Relaxed crystal structures

Rh2IrO6 (P42/mnm), relaxed in r2SCAN:
{"group": "P4_2/mnm", "cell": {"a": 4.491, "c": 9.331}, "sites": [["Rh", "4e", 0, 0, 0.3334], ["Ir", "2a", 0, 0, 0], ["O", "4f", 0.3034, 0.3034, 0], ["O", "8j", 0.3088, 0.3088, 0.3343]]}

RhRuO4 (P21/c), relaxed in r2SCAN:
{"group": "P2_1/c", "cell": {"a": 6.195, "b": 4.483, "c": 5.468, "beta": 124.68}, "sites": [["Rh", "2a", 0, 0, 0], ["Ru", "2b", 0.5, 0, 0], ["O", "4e", 0.1576, 0.309, 0.3086], ["O", "4e", 0.6509, 0.302, 0.306]]}

Rh2IrO6 (P21/c), relaxed in r2SCAN:
{"group": "P2_1/c", "cell": {"a": 9.334, "b": 4.492, "c": 5.465, "beta": 124.76}, "sites": [["Ir", "2a", 0, 0, 0], ["Rh", "4e", 0.3349, 0.0004, 0.0004], ["O", "4e", 0.1012, 0.3043, 0.3059], ["O", "4e", 0.4361, 0.3077, 0.3066], ["O", "4e", 0.7704, 0.3087, 0.3097]]}

RhIrO4 (Cmm2), relaxed in r2SCAN:
{"group": "Cmm2", "cell": {"a": 6.358, "b": 6.344, "c": 9.372}, "sites": [["Rh", "2a", 0, 0, 0], ["Rh", "2a", 0, 0, 0.3324], ["Ir", "2a", 0, 0, 0.6676], ["Ir", "2b", 0, 0.5, 0.1656], ["Ir", "2b", 0, 0.5, 0.5], ["Rh", "2b", 0, 0.5, 0.8342], ["O", "4d", 0.3087, 0, 0.0008], ["O", "4d", 0.3103, 0, 0.333], ["O", "4d", 0.3056, 0, 0.6661], ["O", "4e", 0, 0.1961, 0.1664], ["O", "4e", 0, 0.194, 0.5009], ["O", "4e", 0, 0.191, 0.8327]]}
